Relaxed structures from a DFT study of interstitial H at the As core of the 30° Shockley partial in GaAs (F-43m)

They can include metastable forms and reference structures, such as a clean host or a free molecule. Learned potentials proposed many of the starting structures, and made any amorphous part.

The defect in the dipole's cell (As288Ga288H, charge -3), relaxed in r2SCAN:
577
Lattice="21.4436 -19.6645 0.9696 20.3312 19.6645 -0.8532 0 0 16.0337" pbc="T T T"
As 12.494 9.397 -0.355
Ga 28.733 10.251 -0.292
As 17.197 6.126 -0.184
As 24.158 6.125 -0.154
Ga 19.514 6.937 -0.152
Ga 26.464 6.948 -0.208
As 19.491 9.391 -0.164
As 26.435 9.397 -0.213
Ga 14.826 10.209 -0.23
Ga 21.807 10.208 -0.158
As 14.851 12.672 -0.204
Ga 24.124 13.486 -0.153
Ga 17.251 3.67 -0.12
Ga 24.221 3.674 -0.101
As 21.811 12.658 -0.123
Ga 17.184 13.484 -0.131
As 24.158 15.927 -0.083
Ga 15.115 0.393 0.024
As 17.242 15.939 -0.045
Ga 19.576 16.77 -0.017
As 12.841 -0.427 0.069
Ga 12.934 -2.882 0.227
Ga 26.857 -2.862 0.237
As 29.294 -6.946 0.409
Ga 10.71 -6.198 0.434
As 10.681 -3.78 0.425
As 31.639 -3.588 0.396
Ga 31.621 -6.072 0.499
As 8.394 -6.985 0.594
Ga 6.12 -2.842 0.687
Ga 33.996 -2.808 0.862
Ga 4.082 0.328 0.933
As 6.349 -0.462 1.067
As 41.189 -0.432 1.112
Ga 38.915 0.409 1.167
As 4.265 2.806 1.246
As 34.156 -0.365 1.28
Ga 6.662 3.501 1.41
As 6.68 6.023 1.448
Ga 34.492 3.75 1.506
As 34.531 6.191 1.533
Ga 8.997 6.899 1.578
Ga 11.328 10.246 1.622
As 11.42 2.772 1.724
As 32.191 2.996 1.673
As 13.692 6.118 1.728
Ga 29.913 7.007 1.666
As 29.897 9.442 1.685
Ga 13.721 3.648 1.801
Ga 27.68 3.684 1.848
As 27.626 6.138 1.787
Ga 16.014 6.938 1.805
As 16.003 9.398 1.786
As 22.967 9.39 1.841
Ga 18.327 10.212 1.838
Ga 25.276 10.214 1.801
As 25.271 12.656 1.834
As 18.438 2.855 1.904
As 25.384 2.856 1.908
Ga 20.745 3.669 1.916
As 20.685 6.122 1.86
Ga 22.996 6.94 1.851
As 18.341 12.668 1.874
Ga 20.664 13.488 1.891
Ga 23.036 16.778 1.948
As 9.364 -0.539 1.97
As 23.219 -0.424 2.046
As 30.039 -0.41 1.952
Ga 18.574 0.402 2.035
Ga 25.517 0.402 2.008
As 20.712 15.941 1.974
As 16.287 -0.417 2.05
Ga 11.608 0.3 2.083
As 18.733 -16.791 2.215
Ga 21.056 -15.97 2.193
As 14.101 -3.692 2.242
As 21.043 -3.69 2.183
Ga 16.392 -2.869 2.182
Ga 23.354 -2.876 2.19
As 21.116 -13.511 2.263
Ga 16.505 -12.668 2.311
Ga 23.443 -12.7 2.285
As 16.507 -10.219 2.326
As 23.458 -10.24 2.301
Ga 18.817 -9.408 2.29
As 18.791 -6.955 2.264
As 25.772 -6.973 2.316
Ga 14.153 -6.141 2.314
Ga 21.103 -6.144 2.256
As 28.05 -3.684 2.285
Ga 30.369 -2.823 2.321
Ga 11.882 -9.429 2.429
Ga 25.788 -9.435 2.358
As 11.865 -6.996 2.425
Ga 28.094 -6.143 2.385
Ga 9.529 -2.888 2.436
Ga 32.165 0.656 2.374
As 30.453 -10.278 2.495
As 32.791 -6.938 2.538
Ga 7.24 -6.16 2.622
As 7.234 -3.738 2.668
Ga 35.132 -6.151 2.758
As 35.185 -3.693 2.844
Ga 37.543 -2.892 2.94
As 2.843 -0.425 2.931
Ga 0.568 0.406 3.021
As 37.778 -0.439 3.155
Ga 35.5 0.364 3.248
As 7.904 2.761 3.501
As 35.619 2.853 3.459
As 10.197 6.105 3.616
Ga 33.382 7.009 3.553
Ga 10.212 3.629 3.664
Ga 31.086 3.854 3.687
As 31.055 6.268 3.674
Ga 12.513 6.949 3.706
As 12.507 9.421 3.655
Ga 28.741 10.239 3.713
As 14.941 2.852 3.843
As 28.844 2.864 3.839
As 17.198 6.128 3.826
Ga 26.468 6.955 3.798
As 19.494 9.394 3.844
As 26.437 9.402 3.794
Ga 14.835 10.229 3.778
Ga 21.811 10.213 3.85
As 14.851 12.69 3.807
Ga 8.246 0.296 3.9
As 21.918 2.851 3.931
Ga 17.252 3.671 3.889
Ga 24.219 3.672 3.907
As 24.163 6.125 3.853
Ga 19.515 6.939 3.857
As 21.816 12.665 3.885
Ga 17.184 13.493 3.882
Ga 24.131 13.49 3.853
As 24.16 15.937 3.929
Ga 15.117 0.399 4.042
Ga 22.047 0.398 4.036
Ga 28.912 0.383 3.976
As 17.237 15.948 3.975
Ga 19.571 16.777 3.994
As 12.848 -0.435 4.097
As 19.751 -0.418 4.051
As 26.629 -0.424 4.053
As 22.205 -16.794 4.187
Ga 17.584 -15.968 4.235
Ga 24.554 -15.983 4.203
As 17.567 -3.686 4.193
As 24.533 -3.7 4.219
Ga 19.867 -2.87 4.172
As 17.647 -13.508 4.298
As 24.604 -13.519 4.287
Ga 19.962 -12.692 4.272
As 19.973 -10.234 4.291
Ga 15.349 -9.399 4.337
Ga 22.292 -9.421 4.298
As 15.322 -6.953 4.313
As 22.271 -6.965 4.27
Ga 24.591 -6.155 4.301
Ga 17.625 -6.137 4.264
Ga 12.941 -2.882 4.253
Ga 26.847 -2.87 4.253
Ga 26.951 -12.734 4.374
As 26.964 -10.257 4.374
As 13.045 -10.22 4.42
As 29.299 -6.944 4.415
Ga 10.704 -6.18 4.438
As 10.674 -3.753 4.409
As 31.654 -3.586 4.4
Ga 29.292 -9.423 4.473
Ga 31.627 -6.071 4.504
As 8.397 -6.99 4.596
Ga 6.138 -2.881 4.728
Ga 34.034 -2.846 4.855
Ga 4 0.43 4.944
Ga 32.248 0.652 4.857
As 6.231 -0.446 5.062
As 41.164 -0.423 5.129
Ga 38.876 0.409 5.203
As 4.272 2.879 5.241
As 34.366 -0.432 5.276
Ga 6.657 3.66 5.396
As 6.662 6.129 5.438
Ga 34.513 3.755 5.479
As 34.54 6.194 5.531
As 32.229 2.977 5.635
Ga 9.004 6.923 5.586
Ga 11.332 10.255 5.633
As 11.444 2.828 5.729
As 13.7 6.135 5.738
Ga 29.909 7.016 5.706
As 29.897 9.449 5.707
Ga 13.749 3.672 5.82
Ga 27.673 3.688 5.826
As 27.623 6.143 5.796
Ga 16.022 6.947 5.816
As 16.007 9.405 5.793
As 22.97 9.393 5.849
Ga 18.331 10.214 5.846
Ga 25.28 10.216 5.81
As 25.274 12.662 5.843
As 30.238 -0.352 5.947
As 18.441 2.856 5.913
As 25.379 2.856 5.916
Ga 20.748 3.67 5.925
As 20.688 6.124 5.868
Ga 22.998 6.942 5.857
As 18.346 12.669 5.88
Ga 20.668 13.491 5.898
As 9.421 -0.459 6.024
Ga 18.584 0.403 6.043
Ga 25.482 0.401 6.041
As 20.715 15.944 5.98
Ga 23.037 16.785 5.953
As 16.298 -0.418 6.058
As 23.196 -0.427 6.064
Ga 11.675 0.389 6.084
As 18.724 -16.791 6.225
Ga 21.05 -15.969 6.198
As 21.04 -3.692 6.192
Ga 16.4 -2.87 6.19
Ga 23.349 -2.879 6.2
As 21.115 -13.51 6.27
Ga 16.511 -12.665 6.313
Ga 23.443 -12.697 6.288
As 16.509 -10.217 6.332
As 23.46 -10.235 6.308
Ga 18.819 -9.407 6.297
As 18.791 -6.956 6.272
As 25.781 -6.963 6.322
Ga 14.158 -6.145 6.323
Ga 21.102 -6.145 6.264
As 14.112 -3.7 6.254
As 28.073 -3.664 6.289
Ga 30.398 -2.785 6.319
Ga 11.882 -9.423 6.438
Ga 25.79 -9.428 6.361
As 11.865 -6.988 6.425
Ga 28.106 -6.128 6.39
Ga 9.515 -2.884 6.398
As 30.457 -10.26 6.507
As 32.79 -6.931 6.55
Ga 7.25 -6.174 6.627
As 7.242 -3.741 6.699
Ga 35.129 -6.146 6.778
As 35.171 -3.687 6.879
As 2.838 -0.414 6.941
Ga 37.523 -2.878 6.957
Ga 0.565 0.412 7.023
As 37.696 -0.417 7.198
Ga 7.436 0.334 7.178
Ga 35.405 0.446 7.331
As 7.79 2.803 7.423
As 35.6 2.904 7.479
As 10.169 6.067 7.624
Ga 33.382 6.988 7.557
Ga 10.171 3.569 7.668
Ga 31.087 3.731 7.672
As 31.076 6.18 7.671
Ga 12.492 6.927 7.715
As 12.498 9.406 7.663
Ga 28.737 10.251 7.721
As 28.814 2.885 7.837
As 17.201 6.13 7.835
Ga 26.465 6.95 7.808
As 26.439 9.4 7.803
Ga 14.83 10.215 7.786
As 14.853 12.676 7.813
Ga 28.995 0.44 7.91
As 14.95 2.853 7.855
As 21.921 2.85 7.941
Ga 17.258 3.673 7.9
Ga 24.222 3.675 7.916
As 24.16 6.127 7.862
Ga 19.518 6.941 7.866
As 19.495 9.396 7.854
Ga 21.811 10.213 7.858
As 21.815 12.666 7.894
Ga 17.185 13.487 7.886
Ga 24.129 13.492 7.862
As 24.156 15.942 7.939
As 26.696 -0.413 8.03
Ga 15.115 0.398 8.04
As 17.241 15.941 7.972
Ga 19.573 16.773 7.999
As 12.841 -0.427 8.107
As 19.747 -0.421 8.065
Ga 22.038 0.397 8.054
As 22.2 -16.789 8.192
Ga 17.584 -15.96 8.248
Ga 24.543 -15.969 8.212
As 17.567 -3.691 8.203
As 24.541 -3.693 8.224
Ga 12.933 -2.88 8.246
Ga 19.867 -2.874 8.183
As 17.645 -13.502 8.307
As 24.6 -13.507 8.297
Ga 19.962 -12.689 8.281
As 19.976 -10.231 8.3
Ga 15.347 -9.41 8.345
Ga 22.294 -9.419 8.307
As 15.322 -6.963 8.322
As 22.275 -6.962 8.278
Ga 24.596 -6.151 8.308
Ga 17.625 -6.142 8.274
Ga 26.858 -2.862 8.253
Ga 26.939 -12.703 8.39
As 13.043 -10.234 8.424
As 26.959 -10.236 8.387
As 29.295 -6.937 8.426
Ga 10.705 -6.157 8.427
As 10.659 -3.724 8.405
As 31.64 -3.584 8.412
Ga 29.29 -9.413 8.483
Ga 31.623 -6.067 8.515
As 8.403 -6.983 8.605
Ga 6.137 -2.887 8.756
Ga 33.996 -2.805 8.878
Ga 3.955 0.41 8.988
As 6.199 -0.445 9.095
As 41.181 -0.428 9.126
Ga 38.908 0.412 9.181
As 34.156 -0.363 9.295
As 4.237 2.867 9.253
Ga 6.61 3.654 9.387
As 6.65 6.126 9.441
Ga 34.493 3.75 9.523
As 34.532 6.192 9.549
Ga 8.994 6.92 9.59
Ga 11.329 10.252 9.64
As 11.421 2.788 9.729
As 32.191 2.998 9.69
As 13.691 6.121 9.745
Ga 29.915 7.003 9.68
As 29.899 9.438 9.697
Ga 13.728 3.655 9.821
As 27.627 6.138 9.803
Ga 16.014 6.939 9.823
As 16.002 9.399 9.803
Ga 25.278 10.211 9.816
As 25.271 12.655 9.849
As 9.415 -0.565 9.872
As 18.442 2.854 9.923
As 25.385 2.855 9.925
Ga 20.748 3.669 9.933
Ga 27.681 3.683 9.864
As 20.687 6.122 9.877
Ga 22.997 6.939 9.867
As 22.967 9.39 9.858
Ga 18.326 10.212 9.855
As 18.339 12.668 9.891
Ga 20.661 13.487 9.908
As 30.039 -0.408 9.969
Ga 25.518 0.401 10.025
As 20.703 15.941 9.992
Ga 23.024 16.775 9.968
As 16.29 -0.42 10.062
As 23.221 -0.426 10.063
Ga 11.608 0.336 10.093
Ga 18.577 0.401 10.051
As 18.729 -16.789 10.231
Ga 21.05 -15.965 10.207
As 21.045 -3.692 10.2
Ga 16.394 -2.872 10.196
Ga 23.356 -2.879 10.208
As 21.114 -13.507 10.279
Ga 16.507 -12.669 10.327
Ga 23.44 -12.694 10.301
As 16.508 -10.22 10.342
As 23.457 -10.235 10.319
Ga 18.819 -9.41 10.307
As 18.793 -6.957 10.281
As 25.771 -6.965 10.335
Ga 14.157 -6.147 10.327
Ga 21.105 -6.146 10.274
As 14.104 -3.7 10.253
As 28.05 -3.682 10.303
Ga 30.369 -2.821 10.338
Ga 11.881 -9.421 10.435
Ga 25.783 -9.424 10.377
As 11.861 -6.984 10.418
Ga 28.095 -6.139 10.403
Ga 9.533 -2.882 10.45
Ga 32.165 0.657 10.391
As 30.453 -10.262 10.513
As 32.791 -6.934 10.556
Ga 7.247 -6.189 10.635
As 7.259 -3.764 10.706
Ga 35.132 -6.15 10.776
As 35.183 -3.692 10.861
Ga 37.54 -2.891 10.956
As 2.79 -0.423 10.971
Ga 0.522 0.412 11.05
Ga 7.559 0.358 11.072
As 37.773 -0.438 11.171
Ga 35.497 0.365 11.265
As 7.793 2.817 11.401
As 35.618 2.854 11.477
As 10.168 6.074 11.628
Ga 33.38 7.012 11.567
Ga 10.167 3.584 11.651
Ga 31.087 3.855 11.704
As 31.054 6.268 11.691
Ga 12.493 6.928 11.721
As 12.496 9.406 11.671
Ga 28.743 10.223 11.726
As 17.196 6.125 11.842
Ga 26.467 6.951 11.813
As 26.436 9.397 11.81
Ga 14.826 10.219 11.795
As 14.845 12.683 11.824
As 14.941 2.847 11.858
As 21.919 2.849 11.948
As 28.844 2.864 11.856
Ga 17.253 3.668 11.906
Ga 24.219 3.669 11.923
As 24.163 6.122 11.869
Ga 19.514 6.937 11.874
As 19.492 9.391 11.861
Ga 21.809 10.209 11.866
As 21.813 12.661 11.901
Ga 17.178 13.488 11.899
Ga 24.128 13.483 11.87
As 24.155 15.93 11.944
Ga 28.912 0.383 11.994
As 17.228 15.943 11.992
Ga 19.561 16.773 12.014
As 12.855 -0.455 12.077
As 19.753 -0.42 12.067
As 26.629 -0.424 12.071
Ga 15.123 0.395 12.051
Ga 22.048 0.396 12.053
As 22.187 -16.791 12.206
Ga 24.531 -15.973 12.231
As 17.568 -3.689 12.208
As 24.534 -3.702 12.239
Ga 19.868 -2.872 12.189
Ga 17.584 -15.967 12.254
As 17.647 -13.507 12.316
As 24.595 -13.512 12.31
Ga 19.963 -12.692 12.293
As 19.974 -10.234 12.311
Ga 22.293 -9.423 12.321
As 15.322 -6.956 12.329
As 22.272 -6.966 12.29
Ga 24.592 -6.158 12.325
Ga 17.626 -6.139 12.281
Ga 12.947 -2.903 12.267
Ga 26.848 -2.87 12.272
Ga 26.935 -12.711 12.403
As 13.042 -10.215 12.43
As 26.958 -10.241 12.397
Ga 15.349 -9.402 12.353
As 29.298 -6.941 12.434
Ga 10.709 -6.201 12.443
As 10.68 -3.776 12.411
As 31.654 -3.586 12.418
Ga 29.291 -9.42 12.494
Ga 31.627 -6.071 12.522
As 8.401 -7.01 12.609
Ga 6.14 -2.914 12.741
Ga 34.034 -2.846 12.873
As 6.227 -0.456 12.937
Ga 32.248 0.653 12.875
Ga 3.973 0.401 12.975
As 41.141 -0.428 13.158
Ga 38.861 0.41 13.225
As 34.366 -0.431 13.294
As 4.247 2.856 13.259
Ga 6.62 3.641 13.395
As 6.654 6.111 13.448
Ga 34.512 3.757 13.497
As 34.538 6.197 13.547
Ga 8.996 6.907 13.605
Ga 11.327 10.247 13.65
As 11.417 2.808 13.723
As 32.228 2.978 13.653
Ga 29.908 7.015 13.724
As 29.895 9.446 13.727
Ga 13.735 3.657 13.828
Ga 27.672 3.688 13.843
As 13.689 6.121 13.753
As 27.622 6.142 13.813
Ga 16.013 6.937 13.831
As 16.001 9.396 13.809
Ga 25.274 10.204 13.826
As 18.44 2.853 13.93
As 25.378 2.855 13.934
Ga 20.747 3.667 13.942
As 20.685 6.12 13.884
Ga 22.996 6.936 13.873
As 22.964 9.385 13.866
Ga 18.326 10.207 13.863
As 25.263 12.646 13.859
As 18.341 12.662 13.897
Ga 20.662 13.484 13.916
As 30.238 -0.352 13.964
Ga 11.703 0.379 14.04
As 20.708 15.935 13.994
Ga 23.029 16.77 13.974
As 16.296 -0.42 14.072
As 23.195 -0.428 14.082
Ga 18.583 0.401 14.057
Ga 25.481 0.401 14.059
As 18.721 -16.791 14.246
Ga 21.048 -15.969 14.227
As 21.039 -3.692 14.21
Ga 16.401 -2.872 14.205
Ga 23.348 -2.879 14.218
As 21.114 -13.511 14.293
Ga 16.51 -12.665 14.332
Ga 23.444 -12.702 14.32
As 23.461 -10.24 14.332
Ga 18.817 -9.407 14.315
As 18.79 -6.956 14.29
As 25.781 -6.97 14.347
Ga 14.157 -6.152 14.339
Ga 21.101 -6.145 14.283
As 14.114 -3.706 14.272
As 28.073 -3.665 14.308
Ga 30.397 -2.786 14.337
As 16.507 -10.216 14.35
Ga 25.792 -9.437 14.396
As 11.864 -6.994 14.443
Ga 28.105 -6.13 14.41
Ga 9.541 -3.036 14.446
As 9.505 -0.611 14.362
As 30.453 -10.273 14.524
Ga 11.881 -9.427 14.453
As 32.787 -6.938 14.567
Ga 7.24 -6.206 14.634
As 7.237 -3.786 14.706
Ga 35.126 -6.151 14.795
As 35.169 -3.69 14.896
Ga 37.521 -2.88 14.976
As 2.828 -0.436 14.966
Ga 7.294 0.316 15.014
Ga 0.565 0.406 15.039
As 37.691 -0.419 15.222
Ga 35.403 0.446 15.351
As 7.794 2.752 15.391
As 35.599 2.905 15.496
As 10.166 6.044 15.639
Ga 33.38 6.99 15.575
Ga 10.174 3.54 15.687
Ga 31.086 3.732 15.691
As 31.074 6.182 15.691
Ga 12.487 6.917 15.733
H 9.729 -0.565 15.888
Ga 28.994 0.441 15.928
As 14.941 2.847 15.867
As 28.814 2.885 15.855
As 26.696 -0.413 16.048
As 21.919 2.85 15.958
As 19.743 -0.421 16.082
Ga 22.035 0.397 16.071
As 22.207 -16.797 16.215
As 17.565 -3.689 16.221
As 24.54 -3.693 16.243
Ga 19.865 -2.873 16.2
Ga 17.584 -15.96 16.269
Ga 24.559 -15.995 16.255
As 17.644 -13.502 16.326
As 24.607 -13.53 16.323
Ga 19.96 -12.689 16.302
As 19.974 -10.231 16.318
Ga 22.293 -9.419 16.327
As 15.318 -6.961 16.342
As 22.274 -6.962 16.296
Ga 24.595 -6.151 16.328
Ga 17.622 -6.141 16.291
Ga 26.956 -12.758 16.436
As 26.966 -10.274 16.416
As 13.04 -10.233 16.443
Ga 15.345 -9.409 16.364
Ga 29.289 -9.426 16.503
